Relaxed structures: GaAs0.875P0.125/In0.125Ga0.875P0.8125Sb0.1875 on In0.125Al0.875As(001)

Each layer is strained to the substrate's lattice, and an alloy is one quasirandom cell.

Bulk In0.125Ga0.875P0.8125Sb0.1875, strained in its (001) plane (14 Ga, 2 In, 13 P and 3 Sb atoms), relaxed in r2SCAN+rVV10:
32
Lattice="8.0865 0 0 0 8.0865 0 0 0 11.0393" pbc="T T T"
In 7.99 8.086 0.505
Ga 4.147 8.06 0.568
Ga 8.073 4.04 0.659
Ga 4.061 4.058 0.692
P 1.995 4.022 2.043
P 6.091 4.116 1.951
P 6.001 8.008 2.026
Sb 2.082 0.024 2.123
Ga 6.164 6.022 3.326
In 6.055 2.062 3.432
Ga 1.881 5.914 3.472
Ga 2.023 2.171 3.587
P 8.023 6.021 4.83
P 0.044 2.065 4.913
P 3.995 2.093 4.933
Sb 4.071 6.024 4.854
Ga 7.98 8.078 6.138
Ga 4.164 0.134 6.242
Ga 8.067 4.046 6.263
Ga 4.049 3.942 6.375
P 6.092 0.029 7.623
P 2.017 4.025 7.628
P 6.068 4.019 7.602
Sb 2.006 0.003 7.653
Ga 6.058 6.013 8.915
Ga 6.079 2.074 8.955
Ga 2.048 5.91 9.044
Ga 2.023 2.163 9.084
P 8.071 5.919 10.239
P 8.056 2.167 10.273
P 4.078 6.016 10.322
P 4.09 2.059 10.355

A superlattice of the two layers (21 As, 44 Ga, 4 In, 22 P and 5 Sb atoms), relaxed in r2SCAN:
96
Lattice="8.0865 0 0 0 8.0865 0 0 0 33.183" pbc="T T T"
Ga 0.012 8.081 0.611
Ga 4.006 0.127 0.733
Ga 8.022 4.05 0.693
Ga 4.103 3.934 0.867
As 6.084 0.03 2.045
As 1.979 0.012 2.092
As 1.98 4.038 2.102
P 6.103 4.014 2.127
Ga 6.067 6.036 3.405
Ga 1.969 2.026 3.495
Ga 6.111 2.05 3.466
Ga 2.013 6.066 3.465
As 4.046 2.025 4.817
As 4.054 6.064 4.82
As 8.07 6.065 4.837
As 8.076 2.023 4.92
Ga 4.048 0.002 6.214
Ga 4.045 4.043 6.218
Ga 8.081 4.071 6.265
Ga 8.077 8.061 6.259
As 2.034 4.059 7.629
As 6.048 4.058 7.635
As 2.032 8.072 7.623
As 6.051 8.074 7.628
Ga 2.023 2.022 8.996
Ga 6.063 2.018 8.992
Ga 2.072 6.066 9.044
Ga 6.017 6.071 9.041
As 4.049 2.015 10.375
As 8.082 2.023 10.388
P 4.049 6.074 10.38
As 8.085 6.066 10.393
Ga 4.082 4.091 11.697
Ga 4.053 8.041 11.734
Ga 8.082 0.001 11.781
Ga 8.055 4.044 11.784
As 2.066 4.047 13.096
P 6.03 4.056 13.052
As 2.042 8.084 13.144
As 6.051 8.077 13.164
Ga 6.018 2.125 14.435
Ga 2.078 2.042 14.511
Ga 2.051 6.045 14.505
Ga 6.05 5.963 14.465
As 8.068 2.162 15.763
As 0.003 5.936 15.816
As 4.058 6.028 15.918
As 4.079 2.048 15.956
In 7.968 0.028 17.186
Ga 0.031 4.023 17.332
Ga 4.169 8.057 17.293
Ga 4.026 4.06 17.401
P 6.103 4.11 18.601
P 6.014 8.013 18.737
Sb 2.069 0.03 18.801
P 1.99 4.013 18.759
Ga 6.175 6.007 19.997
In 6.059 2.075 20.116
Ga 1.869 5.922 20.156
Ga 2.02 2.16 20.283
Sb 4.073 6.023 21.514
P 8.02 6.018 21.512
P 0.041 2.065 21.598
P 3.998 2.094 21.61
Ga 7.975 8.077 22.813
Ga 4.168 0.13 22.906
Ga 8.066 4.046 22.937
Ga 4.049 3.946 23.042
Sb 2.008 -0.001 24.317
P 6.09 0.024 24.288
P 2.017 4.024 24.291
P 6.067 4.02 24.266
Ga 6.077 2.07 25.609
Ga 6.057 6.012 25.576
Ga 2.023 2.164 25.742
Ga 2.045 5.904 25.703
P 8.052 2.165 26.923
P 8.068 5.918 26.895
P 4.092 2.06 27.004
P 4.078 6.012 26.972
In 8.007 0 28.194
Ga 4.144 8.058 28.242
Ga 8.058 4.037 28.346
Ga 4.074 4.057 28.377
P 1.996 4.018 29.69
P 6.087 4.113 29.664
P 6 8.009 29.684
Sb 2.096 0.021 29.814
Ga 6.158 6.052 31.007
In 6.043 2.028 31.12
Ga 1.887 5.886 31.127
Ga 2.026 2.195 31.241
Sb 4.056 6.016 32.533
P 8.039 6.03 32.477
P 0.058 2.058 32.561
P 3.971 2.088 32.609
